Relaxed structures from a DFT study of SiFI3 adsorbed on Si/Ti-terminated Ti5Si3(0001)

They can include metastable forms and reference structures, such as a clean host or a free molecule. Learned potentials proposed many of the starting structures, and made any amorphous part.

A slab (FI3Si37Ti54, net moment 1.2 μB), relaxed in rev-vdW-DF2 with the first 48 atoms held:
95
Lattice="12.894 0 0 -6.447 11.1665 0 0 0 27.5" pbc="T T F"
Si 6.447 0.807 6
Si 2.525 1.458 6
Si 10.369 1.458 6
Ti 0 1.858 6
Ti 4.838 2.793 6
Ti 8.056 2.793 6
Si 0 4.529 6
Si 3.922 5.18 6
Si 8.972 5.18 6
Ti 6.447 5.58 6
Ti -1.609 6.515 6
Ti 1.609 6.515 6
Si 6.447 8.251 6
Si -2.525 8.902 6
Si 2.525 8.902 6
Ti 0 9.303 6
Ti -4.838 10.237 6
Ti 4.838 10.237 6
Ti 4.298 0 7.276
Ti 8.596 0 7.276
Ti -2.149 3.722 7.276
Ti 2.149 3.722 7.276
Ti -4.298 7.444 7.276
Ti 4.298 7.444 7.276
Ti 1.609 0.929 8.552
Ti 11.285 0.929 8.552
Ti 6.447 1.864 8.552
Si 3.922 2.264 8.552
Si 8.972 2.264 8.552
Si 0 2.915 8.552
Ti 4.838 4.651 8.552
Ti 8.056 4.651 8.552
Ti 0 5.586 8.552
Si -2.525 5.987 8.552
Si 2.525 5.987 8.552
Si 6.447 6.637 8.552
Ti -1.609 8.373 8.552
Ti 1.609 8.373 8.552
Ti 6.447 9.308 8.552
Si -3.922 9.709 8.552
Si 3.922 9.709 8.552
Si 0 10.36 8.552
Ti 4.298 0 9.829
Ti 8.596 0 9.829
Ti -2.149 3.722 9.829
Ti 2.149 3.722 9.829
Ti -4.298 7.444 9.829
Ti 4.298 7.444 9.829
Ti 4.868 2.816 11.035
Ti -1.573 6.518 11.047
Si 6.451 0.772 11.129
Si 2.573 1.482 11.146
Si 10.355 1.454 11.089
Ti 0.007 1.821 11.059
Ti 8.039 2.813 11.103
Si 0.017 4.498 11.138
Si 3.88 5.207 11.119
Ti 6.434 5.537 11.068
Ti 1.575 6.554 11.078
Si 6.457 8.207 11.133
Si -2.548 8.909 11.126
Si 2.566 8.942 11.137
Ti 0.007 9.278 11.053
Ti -4.853 10.251 11.054
Ti 4.888 10.251 11.074
Si 8.987 5.205 11.169
Ti 10.734 3.693 12.354
Ti 2.154 3.748 12.517
Ti -4.285 7.43 12.535
Ti 4.303 7.461 12.529
Ti -2.138 11.141 12.518
Ti 8.622 0.058 12.552
Ti 1.598 0.879 13.517
Ti 6.432 1.878 13.533
Si 3.864 2.221 13.496
Si 0.03 2.918 13.535
Ti 4.825 4.643 13.517
Si -2.463 5.974 13.497
Ti -1.566 8.359 13.522
Ti 1.643 8.399 13.541
Ti 6.464 9.289 13.546
Ti 11.249 0.988 13.572
Si 8.959 2.322 13.649
Ti 0.031 5.53 13.623
Si 2.559 5.992 13.599
Si 6.432 6.647 13.59
Si -3.882 9.672 13.588
Si 3.921 9.719 13.594
Si 0.022 10.397 13.573
Ti 8.1 4.749 13.942
Si -1.795 3.717 14.919
F 8.665 5.109 15.634
I 0.037 7.492 15.716
I 6.455 11.147 15.707
I 5.985 3.49 15.791

A slab (FI3Si37Ti54, net moment 2 μB), relaxed in rev-vdW-DF2 with the first 48 atoms held:
95
Lattice="12.894 0 0 -6.447 11.1665 0 0 0 27.5" pbc="T T F"
Si 6.447 0.807 6
Si 2.525 1.458 6
Si 10.369 1.458 6
Ti 0 1.858 6
Ti 4.838 2.793 6
Ti 8.056 2.793 6
Si 0 4.529 6
Si 3.922 5.18 6
Si 8.972 5.18 6
Ti 6.447 5.58 6
Ti -1.609 6.515 6
Ti 1.609 6.515 6
Si 6.447 8.251 6
Si -2.525 8.902 6
Si 2.525 8.902 6
Ti 0 9.303 6
Ti -4.838 10.237 6
Ti 4.838 10.237 6
Ti 4.298 0 7.276
Ti 8.596 0 7.276
Ti -2.149 3.722 7.276
Ti 2.149 3.722 7.276
Ti -4.298 7.444 7.276
Ti 4.298 7.444 7.276
Ti 1.609 0.929 8.552
Ti 11.285 0.929 8.552
Ti 6.447 1.864 8.552
Si 3.922 2.264 8.552
Si 8.972 2.264 8.552
Si 0 2.915 8.552
Ti 4.838 4.651 8.552
Ti 8.056 4.651 8.552
Ti 0 5.586 8.552
Si -2.525 5.987 8.552
Si 2.525 5.987 8.552
Si 6.447 6.637 8.552
Ti -1.609 8.373 8.552
Ti 1.609 8.373 8.552
Ti 6.447 9.308 8.552
Si -3.922 9.709 8.552
Si 3.922 9.709 8.552
Si 0 10.36 8.552
Ti 4.298 0 9.829
Ti 8.596 0 9.829
Ti -2.149 3.722 9.829
Ti 2.149 3.722 9.829
Ti -4.298 7.444 9.829
Ti 4.298 7.444 9.829
Si 6.447 0.78 11.074
Si 2.553 1.474 11.131
Si 10.34 1.475 11.132
Ti 0 1.824 11.055
Ti 4.871 2.812 11.068
Ti 8.023 2.813 11.068
Si 0 4.482 11.113
Si 3.899 5.194 11.075
Si 8.995 5.194 11.074
Ti 6.447 5.543 11.069
Ti -1.583 6.53 11.09
Ti 1.583 6.531 11.09
Si 6.447 8.219 11.13
Si -2.566 8.926 11.113
Si 2.567 8.926 11.113
Ti 0.001 9.273 11.09
Ti -4.867 10.255 11.054
Ti 4.868 10.256 11.054
Ti 4.33 0.016 12.53
Ti 8.563 0.015 12.529
Ti 2.179 3.741 12.53
Ti 10.716 3.743 12.529
Ti 4.297 7.408 12.529
Ti 8.597 7.409 12.53
Ti 6.448 1.85 13.459
Ti 4.828 4.658 13.458
Ti 8.066 4.657 13.457
Ti -0.001 5.572 13.48
Ti -1.623 8.38 13.481
Ti 1.622 8.38 13.481
Ti 1.646 0.951 13.589
Ti 11.246 0.951 13.59
Si 0 2.914 13.571
Ti 6.447 9.266 13.586
Si -3.923 9.709 13.57
Si 3.922 9.709 13.568
Si 3.968 2.291 13.668
Si 8.927 2.29 13.664
Si -2.487 6.009 13.707
Si 2.487 6.009 13.706
Si 6.447 6.585 13.671
Si 0 10.314 13.708
I 6.447 8.756 16.343
I 2.085 1.199 16.352
I 10.81 1.2 16.352
Si 6.449 11.159 17.485
F 6.449 11.155 19.105

A slab (FI3Si37Ti54, net moment 2.1 μB), relaxed in rev-vdW-DF2 with the first 48 atoms held:
95
Lattice="12.894 0 0 -6.447 11.1665 0 0 0 27.5" pbc="T T F"
Si 6.447 0.807 6
Si 2.525 1.458 6
Si 10.369 1.458 6
Ti 0 1.858 6
Ti 4.838 2.793 6
Ti 8.056 2.793 6
Si 0 4.529 6
Si 3.922 5.18 6
Si 8.972 5.18 6
Ti 6.447 5.58 6
Ti -1.609 6.515 6
Ti 1.609 6.515 6
Si 6.447 8.251 6
Si -2.525 8.902 6
Si 2.525 8.902 6
Ti 0 9.303 6
Ti -4.838 10.237 6
Ti 4.838 10.237 6
Ti 4.298 0 7.276
Ti 8.596 0 7.276
Ti -2.149 3.722 7.276
Ti 2.149 3.722 7.276
Ti -4.298 7.444 7.276
Ti 4.298 7.444 7.276
Ti 1.609 0.929 8.552
Ti 11.285 0.929 8.552
Ti 6.447 1.864 8.552
Si 3.922 2.264 8.552
Si 8.972 2.264 8.552
Si 0 2.915 8.552
Ti 4.838 4.651 8.552
Ti 8.056 4.651 8.552
Ti 0 5.586 8.552
Si -2.525 5.987 8.552
Si 2.525 5.987 8.552
Si 6.447 6.637 8.552
Ti -1.609 8.373 8.552
Ti 1.609 8.373 8.552
Ti 6.447 9.308 8.552
Si -3.922 9.709 8.552
Si 3.922 9.709 8.552
Si 0 10.36 8.552
Ti 4.298 0 9.829
Ti 8.596 0 9.829
Ti -2.149 3.722 9.829
Ti 2.149 3.722 9.829
Ti -4.298 7.444 9.829
Ti 4.298 7.444 9.829
Ti 8.024 2.811 11.037
Si 6.447 0.755 11.135
Si 2.561 1.478 11.107
Si 10.325 1.485 11.121
Ti -0.002 1.831 11.089
Ti 4.872 2.808 11.06
Si 0.002 4.512 11.1
Si 9.014 5.204 11.145
Ti 6.453 5.543 11.054
Ti -1.576 6.537 11.055
Ti 1.585 6.54 11.066
Si 6.448 8.218 11.094
Si -2.552 8.913 11.098
Si 2.54 8.919 11.098
Ti -0.005 9.259 11.053
Ti -4.866 10.257 11.086
Ti 4.86 10.259 11.082
Si 3.898 5.198 11.163
Ti -2.095 3.724 12.531
Ti 2.106 3.699 12.524
Ti -4.306 7.488 12.538
Ti 4.294 7.503 12.492
Ti -2.183 11.129 12.532
Ti 2.171 11.123 12.527
Ti 1.608 0.933 13.488
Ti 11.294 0.926 13.488
Ti 6.451 1.845 13.514
Si 9.01 2.242 13.512
Ti 8.056 4.644 13.527
Ti -0.035 5.57 13.531
Si 2.514 5.97 13.549
Ti -1.646 8.389 13.519
Ti 1.619 8.388 13.536
Ti 6.441 9.301 13.482
Si 3.903 2.246 13.57
Ti 4.867 4.636 13.598
Si -2.566 5.98 13.564
Si 6.429 6.639 13.596
Si -0.008 10.384 13.564
Si 0.004 2.88 13.73
Si -3.968 9.732 13.719
Si 3.956 9.732 13.704
Si 3.99 5.977 15.524
I 6.609 3.574 15.711
I -0.046 7.479 15.671
F 4.367 7.396 16.218
I 2.641 4.944 17.382

A slab (FI3Si37Ti54, net moment 2.5 μB), relaxed in rev-vdW-DF2 with the first 48 atoms held:
95
Lattice="12.894 0 0 -6.447 11.1665 0 0 0 27.5" pbc="T T F"
Si 6.447 0.807 6
Si 2.525 1.458 6
Si 10.369 1.458 6
Ti 0 1.858 6
Ti 4.838 2.793 6
Ti 8.056 2.793 6
Si 0 4.529 6
Si 3.922 5.18 6
Si 8.972 5.18 6
Ti 6.447 5.58 6
Ti -1.609 6.515 6
Ti 1.609 6.515 6
Si 6.447 8.251 6
Si -2.525 8.902 6
Si 2.525 8.902 6
Ti 0 9.303 6
Ti -4.838 10.237 6
Ti 4.838 10.237 6
Ti 4.298 0 7.276
Ti 8.596 0 7.276
Ti -2.149 3.722 7.276
Ti 2.149 3.722 7.276
Ti -4.298 7.444 7.276
Ti 4.298 7.444 7.276
Ti 1.609 0.929 8.552
Ti 11.285 0.929 8.552
Ti 6.447 1.864 8.552
Si 3.922 2.264 8.552
Si 8.972 2.264 8.552
Si 0 2.915 8.552
Ti 4.838 4.651 8.552
Ti 8.056 4.651 8.552
Ti 0 5.586 8.552
Si -2.525 5.987 8.552
Si 2.525 5.987 8.552
Si 6.447 6.637 8.552
Ti -1.609 8.373 8.552
Ti 1.609 8.373 8.552
Ti 6.447 9.308 8.552
Si -3.922 9.709 8.552
Si 3.922 9.709 8.552
Si 0 10.36 8.552
Ti 4.298 0 9.829
Ti 8.596 0 9.829
Ti -2.149 3.722 9.829
Ti 2.149 3.722 9.829
Ti -4.298 7.444 9.829
Ti 4.298 7.444 9.829
Ti 4.868 2.811 11.042
Ti -1.538 6.557 10.999
Si 6.449 0.783 11.111
Si 2.569 1.484 11.111
Si 10.334 1.467 11.089
Ti 0.003 1.813 11.058
Ti 8.032 2.821 11.087
Si 0.009 4.503 11.124
Si 3.902 5.193 11.112
Ti 6.459 5.546 11.089
Ti 1.6 6.532 11.079
Si 6.437 8.218 11.088
Si -2.545 8.924 11.126
Si 2.556 8.92 11.098
Ti 0.008 9.287 11.081
Ti -4.875 10.264 11.056
Ti 4.859 10.25 11.069
Si 9.026 5.211 11.206
Ti -2.109 3.671 12.487
Ti 2.125 3.74 12.53
Ti 4.289 7.434 12.548
Ti -4.324 7.502 12.487
Ti -2.142 11.139 12.53
Ti 2.133 11.162 12.548
Si -2.482 6.012 13.394
Ti 1.617 0.933 13.469
Ti 11.279 0.92 13.463
Ti 6.447 1.866 13.518
Si 3.898 2.252 13.535
Ti 4.839 4.651 13.519
Ti 1.588 8.361 13.46
Ti 6.436 9.309 13.463
Si 8.989 2.279 13.629
Si 0.005 2.837 13.644
Ti -0.012 5.514 13.646
Si 6.468 6.644 13.634
Ti -1.68 8.4 13.647
Si -3.987 9.752 13.638
Si 2.5 5.994 13.68
Si 3.936 9.717 13.661
Si -0.006 10.333 13.683
Ti 8.206 4.737 13.764
I 6.343 3.661 15.712
Si 9.652 5.573 16.015
I -0.645 4.909 16.373
I -2.525 8.155 16.373
F 9.142 5.278 17.534
